Relaxed structures: P21/m HfSe3(001) on Pm-3m Sr3BiN(110)

2 cells of HfSe3(001) on 1 of Sr3BiN(110), with [100] along [001]; the film is strained by −1.1% and −3.1% in the plane and +1.8% along its normal. The learned potential PET-MAD placed the film on the substrate, for up to three pairs of terminations. DFT then relaxed up to 6 Å on each side of the interface, with the rest of the substrate held and the rest of the film rigid, and the same atoms of each slab alone.

The interface (6 Bi, 12 Hf, 6 N, 36 Se and 18 Sr atoms), relaxed in r2SCAN+rVV10:
78
Lattice="5.2091 0 0 0 7.3668 0 0 0 64" pbc="T T F"
Sr 2.605 2.093 7.502
Sr 0.003 7.148 8.826
N 2.601 0.215 8.895
Bi 0.001 3.574 9.034
Sr 2.607 5.397 10.562
Sr 2.605 1.712 10.911
Bi 0 0 12.588
Sr 0 3.683 12.588
N 2.605 3.683 12.588
Sr 2.605 1.842 14.43
Sr 2.605 5.525 14.43
Sr 0 0 16.272
N 2.605 0 16.272
Bi 0 3.683 16.272
Sr 2.605 1.842 18.114
Sr 2.605 5.525 18.114
Bi 0 0 19.955
Sr 0 3.683 19.955
N 2.605 3.683 19.955
Sr 2.605 1.842 21.797
Sr 2.605 5.525 21.797
Bi 5.205 3.649 23.544
Sr 5.204 0.03 23.635
N 2.599 7.362 23.556
Sr 2.596 5.384 25.384
Sr 2.591 1.784 25.713
Bi 5.194 7.224 27.044
N 2.594 3.834 27.283
Sr 5.191 3.385 27.906
Sr 2.584 5.919 28.814
Se 1.261 0.443 31.103
Se 3.87 0.44 31.105
Se 1.255 4.129 31.084
Se 3.876 4.124 31.088
Hf 2.564 2.273 32.642
Hf 2.564 5.978 32.679
Se 5.169 2.284 33.72
Se 5.169 5.966 33.733
Se 2.564 0.45 34.664
Se 2.564 4.115 34.653
Hf 5.169 0.44 35.698
Hf 5.169 4.123 35.698
Se 3.988 2.199 37.332
Se 1.135 2.375 37.335
Se 3.988 5.883 37.332
Se 1.135 6.059 37.335
Se 0.188 0.333 40.641
Se 2.534 0.551 40.628
Se 0.188 4.017 40.641
Se 2.534 4.235 40.628
Hf 1.367 2.285 42.283
Hf 1.367 5.968 42.283
Se 3.974 2.285 43.296
Se 3.974 5.968 43.296
Se 1.37 0.442 44.265
Se 1.37 4.125 44.265
Hf 3.977 0.44 45.282
Hf 3.977 4.123 45.282
Se 2.795 2.199 46.916
Se 5.151 2.375 46.92
Se 2.795 5.883 46.916
Se 5.151 6.059 46.92
Se 4.205 0.333 50.225
Se 1.342 0.551 50.212
Se 4.205 4.017 50.225
Se 1.342 4.235 50.212
Hf 0.174 2.285 51.868
Hf 0.174 5.968 51.868
Se 2.778 2.286 52.885
Se 2.778 5.97 52.885
Se 0.174 0.443 53.845
Se 0.174 4.126 53.845
Hf 2.777 0.445 54.881
Hf 2.777 4.128 54.881
Se 1.591 2.298 56.498
Se 3.965 2.276 56.49
Se 1.591 5.982 56.498
Se 3.965 5.96 56.49

The strained slab of P21/m HfSe3(001) alone (12 Hf and 36 Se atoms), relaxed in r2SCAN+rVV10:
48
Lattice="5.2091 0 0 0 7.3668 0 0 0 40.32" pbc="T T F"
Se 1.371 0.448 7.436
Se 3.746 0.419 7.443
Se 1.371 4.132 7.436
Se 3.745 4.103 7.442
Hf 2.556 2.275 9.069
Hf 2.556 5.959 9.069
Se 5.161 2.275 10.09
Se 5.161 5.958 10.09
Se 2.556 0.434 11.054
Se 2.556 4.117 11.054
Hf 5.161 0.431 12.076
Hf 5.161 4.115 12.076
Se 3.979 2.19 13.71
Se 1.126 2.367 13.713
Se 3.979 5.874 13.71
Se 1.126 6.05 13.713
Se 0.18 0.325 17.019
Se 2.526 0.543 17.006
Se 0.18 4.008 17.019
Se 2.526 4.226 17.006
Hf 1.358 2.276 18.662
Hf 1.358 5.96 18.662
Se 3.966 2.276 19.674
Se 3.966 5.96 19.674
Se 1.361 0.433 20.643
Se 1.361 4.116 20.643
Hf 3.968 0.431 21.66
Hf 3.968 4.115 21.66
Se 2.787 2.19 23.294
Se 5.143 2.367 23.298
Se 2.787 5.874 23.294
Se 5.143 6.05 23.298
Se 4.196 0.325 26.603
Se 1.334 0.543 26.59
Se 4.196 4.008 26.603
Se 1.334 4.226 26.59
Hf 0.166 2.276 28.246
Hf 0.166 5.96 28.246
Se 2.77 2.277 29.263
Se 2.77 5.961 29.263
Se 0.166 0.434 30.223
Se 0.166 4.117 30.223
Hf 2.769 0.436 31.259
Hf 2.769 4.119 31.259
Se 1.582 2.289 32.876
Se 3.956 2.268 32.868
Se 1.582 5.973 32.876
Se 3.956 5.951 32.868
